Relaxed structures from a DFT study of MeNH2 adsorbed on hydroxylated monoclinic HfO2(-111), with 2.3 terminal OH and 2.3 bridging OH per nm²

They can include metastable forms and reference structures, such as a clean host or a free molecule. Learned potentials proposed many of the starting structures, and made any amorphous part.

A slab (CH17Hf36NO78), relaxed in r2SCAN+rVV10 with the first 45 atoms held:
133
Lattice="11.8704 0 0 -4.9449 11.0328 0 0 0 28" pbc="T T F"
H 5.751 0.775 5.004
H 0.148 4.439 5
H 6.411 8.122 5.001
O 6.536 0.742 5.556
O 0.933 4.409 5.553
O 7.196 8.091 5.554
H 7.313 2.317 5.789
H 1.708 5.995 5.787
H -3.897 9.674 5.787
O 7.827 3.063 6.194
O 2.221 6.74 6.193
O -3.384 10.418 6.194
O 10.59 0.437 6.717
O 4.985 4.115 6.717
O -0.62 7.793 6.717
O 4.18 0.523 6.891
O -1.425 4.201 6.891
O 4.84 7.878 6.891
O 1.743 1.992 7.309
Hf 9.5 2.307 7.263
O 8.008 5.67 7.308
Hf 3.895 5.984 7.263
O 2.403 9.348 7.307
Hf -1.71 9.662 7.263
Hf 6.26 0.164 7.485
O 8.253 0.694 7.528
Hf 3.756 2.563 7.468
Hf 0.655 3.841 7.484
O 2.648 4.372 7.528
Hf -1.849 6.241 7.467
Hf 6.92 7.519 7.484
O -2.957 8.05 7.527
Hf 4.416 9.918 7.467
Hf 0.508 0.409 7.787
Hf 6.774 4.087 7.787
Hf 1.168 7.764 7.787
O 5.817 2.115 8.188
O 0.213 5.793 8.187
O 6.478 9.47 8.187
O -0.555 2.245 8.378
O 5.71 5.923 8.378
O 0.104 9.6 8.378
O 8.502 3.201 8.729
O 2.897 6.879 8.728
O -2.708 10.556 8.728
O 3.698 2.77 9.434
O -1.909 6.45 9.44
O 4.363 10.119 9.434
O 6.613 0.148 9.782
O 1.005 3.83 9.793
O 7.282 7.504 9.798
O 0.207 0.295 9.941
O 6.471 3.979 9.939
O 0.867 7.655 9.941
Hf 5.489 1.977 10.294
Hf -0.132 5.668 10.322
Hf 6.16 9.327 10.297
Hf -0.267 2.279 10.54
Hf 6.002 5.96 10.545
Hf 0.392 9.632 10.544
O 4.222 0.415 10.612
O -1.385 4.086 10.617
O 4.886 7.77 10.612
O 9.625 1.679 10.673
O 4.019 5.361 10.675
Hf 2.908 7.174 10.747
O -1.582 9.037 10.687
Hf 8.508 3.493 10.75
Hf -2.699 10.847 10.751
Hf 8.363 0.118 10.978
Hf 2.753 3.797 10.981
Hf -2.823 7.459 11.023
O 1.771 1.796 11.35
O 8.032 5.47 11.366
O 2.432 9.152 11.35
O 7.23 1.946 11.499
O 1.633 5.631 11.514
O -3.968 9.3 11.523
O 4.546 3.007 11.847
O 5.212 10.357 11.848
O -1.061 6.66 11.883
O -0.276 2.534 12.571
O 5.977 6.217 12.578
O 0.387 9.912 12.571
O 8.792 3.503 12.905
O 3.208 7.209 12.912
O -2.412 10.897 12.917
O 2.417 3.661 13.085
O -3.176 7.33 13.133
O 3.089 11.02 13.079
Hf 1.469 1.684 13.504
Hf 7.727 5.349 13.51
Hf 2.132 9.045 13.496
O 5.593 1.404 13.744
Hf 7.586 1.927 13.797
Hf 4.488 3.218 13.808
O -0.013 5.069 13.786
Hf 1.977 5.619 13.772
O 6.252 8.751 13.755
Hf -3.624 9.293 13.803
Hf 5.152 10.568 13.81
Hf -1.13 6.902 13.945
O 0.239 0.101 14.007
Hf -1.271 3.462 14.022
O 6.499 3.774 14.009
Hf 5.003 7.148 14.037
O 0.912 7.467 13.968
Hf -0.603 10.837 14.025
O 9.661 1.568 14.413
O 4.037 5.25 14.411
O -1.557 8.971 14.414
O 3.259 1.674 14.576
O 9.486 5.27 14.579
O 3.917 9.023 14.576
O 0.41 2.708 15.106
O 6.672 6.387 15.107
O 1.083 10.084 15.092
H 0.928 3.448 15.499
H 7.189 7.14 15.498
H 1.6 10.84 15.483
O 7.306 1.335 15.73
O 7.961 8.691 15.739
O 1.694 5.1 15.757
H 0.097 6.008 16.245
H 8.108 1.284 16.256
H 2.509 5.057 16.264
N -0.682 6.683 16.255
H -3.113 8.676 16.275
H 0.569 8.323 16.618
H -1.478 6.205 16.666
C -0.276 7.827 17.089
H -1.086 8.554 17.144
H -0.007 7.518 18.102

A slab (CH17Hf36NO78), relaxed in r2SCAN+rVV10 with the first 45 atoms held:
133
Lattice="11.8704 0 0 -4.9449 11.0328 0 0 0 28" pbc="T T F"
H 5.751 0.775 5.004
H 0.148 4.439 5
H 6.411 8.122 5.001
O 6.536 0.742 5.556
O 0.933 4.409 5.553
O 7.196 8.091 5.554
H 7.313 2.317 5.789
H 1.708 5.995 5.787
H -3.897 9.674 5.787
O 7.827 3.063 6.194
O 2.221 6.74 6.193
O -3.384 10.418 6.194
O 10.59 0.437 6.717
O 4.985 4.115 6.717
O -0.62 7.793 6.717
O 4.18 0.523 6.891
O -1.425 4.201 6.891
O 4.84 7.878 6.891
O 1.743 1.992 7.309
Hf 9.5 2.307 7.263
O 8.008 5.67 7.308
Hf 3.895 5.984 7.263
O 2.403 9.348 7.307
Hf -1.71 9.662 7.263
Hf 6.26 0.164 7.485
O 8.253 0.694 7.528
Hf 3.756 2.563 7.468
Hf 0.655 3.841 7.484
O 2.648 4.372 7.528
Hf -1.849 6.241 7.467
Hf 6.92 7.519 7.484
O -2.957 8.05 7.527
Hf 4.416 9.918 7.467
Hf 0.508 0.409 7.787
Hf 6.774 4.087 7.787
Hf 1.168 7.764 7.787
O 5.817 2.115 8.188
O 0.213 5.793 8.187
O 6.478 9.47 8.187
O -0.555 2.245 8.378
O 5.71 5.923 8.378
O 0.104 9.6 8.378
O 8.502 3.201 8.729
O 2.897 6.879 8.728
O -2.708 10.556 8.728
O 3.699 2.77 9.434
O -1.909 6.45 9.439
O 4.362 10.12 9.434
O 6.613 0.148 9.782
O 1.006 3.829 9.792
O 7.282 7.503 9.798
O 0.206 0.296 9.941
O 6.471 3.979 9.939
O 0.866 7.656 9.941
Hf 5.491 1.976 10.294
Hf -0.132 5.668 10.32
Hf 6.159 9.328 10.297
Hf -0.267 2.28 10.541
Hf 6.003 5.959 10.546
Hf 0.392 9.632 10.545
O 4.222 0.415 10.61
O -1.386 4.086 10.614
O 4.886 7.77 10.611
O 9.625 1.679 10.675
O 4.021 5.36 10.676
Hf 2.909 7.175 10.746
O -1.581 9.038 10.69
Hf -2.699 10.848 10.749
Hf 8.509 3.493 10.752
Hf 8.362 0.118 10.98
Hf 2.754 3.797 10.979
Hf -2.824 7.46 11.021
O 1.77 1.797 11.35
O 8.033 5.47 11.367
O 2.431 9.152 11.352
O 7.23 1.946 11.502
O 1.635 5.631 11.51
O -3.969 9.301 11.521
O 4.547 3.004 11.849
O 5.209 10.358 11.848
O -1.064 6.657 11.879
O -0.276 2.541 12.572
O 5.98 6.216 12.579
O 0.389 9.92 12.572
O 8.793 3.506 12.91
O 3.214 7.21 12.91
O -2.413 10.899 12.915
O 2.418 3.662 13.083
O -3.178 7.332 13.132
O 3.088 11.02 13.083
Hf 1.469 1.688 13.502
Hf 7.728 5.349 13.511
Hf 2.131 9.043 13.497
O 6.25 8.751 13.749
O 5.595 1.401 13.756
Hf 7.587 1.925 13.805
Hf 4.49 3.217 13.809
O -0.01 5.069 13.786
Hf 1.981 5.619 13.764
Hf -3.626 9.298 13.799
Hf 5.15 10.569 13.81
Hf -1.136 6.89 13.939
O 0.912 7.465 13.936
O 0.236 0.106 13.996
Hf -1.269 3.466 14.027
O 6.501 3.773 14.014
Hf 5.004 7.15 14.037
Hf -0.607 10.836 14.026
O 9.663 1.569 14.415
O 4.043 5.248 14.406
O -1.566 8.975 14.416
O 3.257 1.675 14.576
O 9.492 5.28 14.578
O 3.916 9.021 14.578
O 0.414 2.712 15.108
O 6.676 6.391 15.11
O 1.059 10.053 15.111
H 0.928 3.453 15.503
H 7.189 7.141 15.504
H 1.58 10.802 15.506
O 7.31 1.32 15.734
O 7.944 8.739 15.742
O 1.71 5.128 15.757
H 2.538 5.074 16.242
N -0.539 6.882 16.215
H 8.112 1.272 16.261
H 0.312 6.305 16.252
H -3.135 8.775 16.285
H -0.237 7.843 16.364
H -1.664 5.389 17.157
H -2.425 6.967 17.172
C -1.468 6.453 17.272
H -1.068 6.635 18.272

A slab (CH17Hf36NO78), relaxed in r2SCAN+rVV10 with the first 45 atoms held:
133
Lattice="11.8704 0 0 -4.9449 11.0328 0 0 0 28" pbc="T T F"
H 5.751 0.775 5.004
H 0.148 4.439 5
H 6.411 8.122 5.001
O 6.536 0.742 5.556
O 0.933 4.409 5.553
O 7.196 8.091 5.554
H 7.313 2.317 5.789
H 1.708 5.995 5.787
H -3.897 9.674 5.787
O 7.827 3.063 6.194
O 2.221 6.74 6.193
O -3.384 10.418 6.194
O 10.59 0.437 6.717
O 4.985 4.115 6.717
O -0.62 7.793 6.717
O 4.18 0.523 6.891
O -1.425 4.201 6.891
O 4.84 7.878 6.891
O 1.743 1.992 7.309
Hf 9.5 2.307 7.263
O 8.008 5.67 7.308
Hf 3.895 5.984 7.263
O 2.403 9.348 7.307
Hf -1.71 9.662 7.263
Hf 6.26 0.164 7.485
O 8.253 0.694 7.528
Hf 3.756 2.563 7.468
Hf 0.655 3.841 7.484
O 2.648 4.372 7.528
Hf -1.849 6.241 7.467
Hf 6.92 7.519 7.484
O -2.957 8.05 7.527
Hf 4.416 9.918 7.467
Hf 0.508 0.409 7.787
Hf 6.774 4.087 7.787
Hf 1.168 7.764 7.787
O 5.817 2.115 8.188
O 0.213 5.793 8.187
O 6.478 9.47 8.187
O -0.555 2.245 8.378
O 5.71 5.923 8.378
O 0.104 9.6 8.378
O 8.502 3.201 8.729
O 2.897 6.879 8.728
O -2.708 10.556 8.728
O 3.699 2.77 9.434
O -1.909 6.451 9.439
O 4.362 10.12 9.434
O 6.613 0.148 9.782
O 1.006 3.829 9.792
O 7.282 7.503 9.798
O 0.206 0.296 9.941
O 6.471 3.979 9.939
O 0.867 7.656 9.941
Hf 5.49 1.977 10.294
Hf -0.132 5.668 10.32
Hf 6.159 9.328 10.297
Hf -0.267 2.28 10.541
Hf 6.003 5.959 10.546
Hf 0.392 9.632 10.545
O 4.222 0.415 10.609
O -1.386 4.086 10.614
O 4.886 7.77 10.611
O 9.625 1.679 10.675
O 4.021 5.36 10.676
Hf 2.909 7.175 10.746
O -1.581 9.038 10.69
Hf -2.699 10.849 10.749
Hf 8.509 3.493 10.752
Hf 8.362 0.119 10.98
Hf 2.754 3.797 10.979
Hf -2.824 7.46 11.021
O 1.77 1.797 11.35
O 8.033 5.47 11.367
O 2.431 9.153 11.351
O 7.23 1.946 11.502
O 1.635 5.631 11.51
O -3.969 9.302 11.52
O 4.547 3.004 11.849
O 5.209 10.358 11.848
O -1.064 6.657 11.878
O -0.276 2.541 12.573
O 5.98 6.216 12.58
O 0.39 9.921 12.572
O 8.793 3.506 12.91
O 3.214 7.21 12.91
O -2.413 10.9 12.915
O 2.418 3.662 13.084
O -3.178 7.332 13.132
O 3.088 11.02 13.083
Hf 1.469 1.688 13.502
Hf 7.728 5.349 13.511
Hf 2.131 9.043 13.497
O 6.25 8.751 13.749
O 5.595 1.401 13.756
Hf 7.587 1.925 13.806
Hf 4.49 3.217 13.809
O -0.011 5.069 13.785
Hf 1.981 5.619 13.764
Hf -3.626 9.298 13.799
Hf 5.15 10.569 13.81
Hf -1.136 6.89 13.938
O 0.912 7.465 13.936
O 0.235 0.106 13.997
Hf -1.269 3.466 14.027
O 6.501 3.773 14.014
Hf 5.004 7.15 14.037
Hf -0.607 10.836 14.025
O 9.663 1.569 14.415
O 4.042 5.249 14.407
O -1.566 8.975 14.415
O 3.257 1.675 14.576
O 9.492 5.28 14.579
O 3.916 9.022 14.578
O 0.414 2.713 15.109
O 6.676 6.391 15.11
O 1.058 10.053 15.111
H 0.927 3.454 15.504
H 7.189 7.141 15.504
H 1.579 10.802 15.506
O 7.31 1.321 15.734
O 7.945 8.74 15.742
O 1.708 5.13 15.757
H 2.536 5.075 16.244
N -0.54 6.887 16.213
H 8.112 1.272 16.261
H 0.307 6.306 16.256
H -3.135 8.777 16.286
H -0.234 7.847 16.357
H -1.664 5.403 17.172
H -2.435 6.975 17.151
C -1.476 6.471 17.27
H -1.086 6.672 18.27
